Relaxed point defects in Ga5As3Te3 (P31m)

Each is one defect in a periodic cell, named by the atoms that it adds and removes. Nearby atoms may have rearranged, and its site needn't be the most stable one. Unless it was free, the lattice is the bulk crystal's, which may come from another functional.

One Ga vacancy (As18Ga29Te18), relaxed in r2SCAN:
65
Lattice="0 12.2079 0 10.5724 -6.104 0 -10.5724 18.3119 -13.6135" pbc="T T T"
Ga -3.525 22.382 -13.601
As -0.002 16.279 -11.367
As -0.012 12.227 -11.342
As -3.505 18.313 -11.342
As -7.06 24.4 -11.341
As -3.496 14.231 -11.165
As -7.05 16.278 -11.162
As -0.028 20.329 -11.164
As -7.052 20.38 -11.165
As -3.525 22.383 -11.128
Ga 2.367 8.069 -10.481
Ga 2.277 12.228 -10.482
Ga -1.079 14.275 -10.455
Ga -4.649 16.331 -10.482
Ga 2.272 16.346 -10.455
Ga -1.198 18.214 -10.453
Ga -1.123 10.244 -10.44
Ga -4.787 12.22 -10.441
Ga -4.666 20.267 -10.44
Te 2.427 7.983 -7.748
Te -1.079 10.344 -7.715
Te -4.895 12.208 -7.715
Te 2.173 12.218 -7.749
Te -1.075 14.076 -7.726
Te -4.605 16.425 -7.749
Te 2.443 16.45 -7.726
Te -1.373 18.31 -7.725
Te -4.602 20.18 -7.715
Ga -0.013 8.133 -6.794
Ga -3.525 10.174 -6.789
Ga 3.523 10.175 -6.818
Ga -3.514 14.237 -6.794
Ga 3.522 14.258 -6.795
Ga -0.002 16.279 -6.79
As 3.498 6.09 -4.546
As -0.003 12.238 -4.547
As -3.5 18.299 -4.548
As 3.535 2.038 -4.324
As -0.002 4.071 -4.334
As 7.047 4.07 -4.317
As -0.009 8.149 -4.323
As 7.042 8.129 -4.324
As 3.522 10.174 -4.345
Ga 5.935 1.943 -3.619
Ga 2.391 4.123 -3.559
Ga -1.245 6.117 -3.557
Ga 5.761 6.097 -3.619
Ga 2.383 8.072 -3.629
Ga 5.913 10.239 -3.629
Ga -1.127 10.276 -3.618
Ga 2.272 12.212 -3.629
Ga -1.152 14.179 -3.558
Te 9.562 -4.027 -0.926
Te 5.983 -1.895 -0.924
Te 9.347 -0.162 -0.925
Te 2.172 0.027 -0.924
Te 6.04 1.816 -0.899
Te 2.23 4.193 -0.926
Te 9.504 4.326 -0.898
Te 5.599 6.07 -0.899
Te 2.413 7.972 -0.924
Ga 10.488 2.001 -0.032
Ga 3.535 2.125 -0.033
Ga 7.119 8.084 -0.032
Ga 3.522 10.173 -0.017
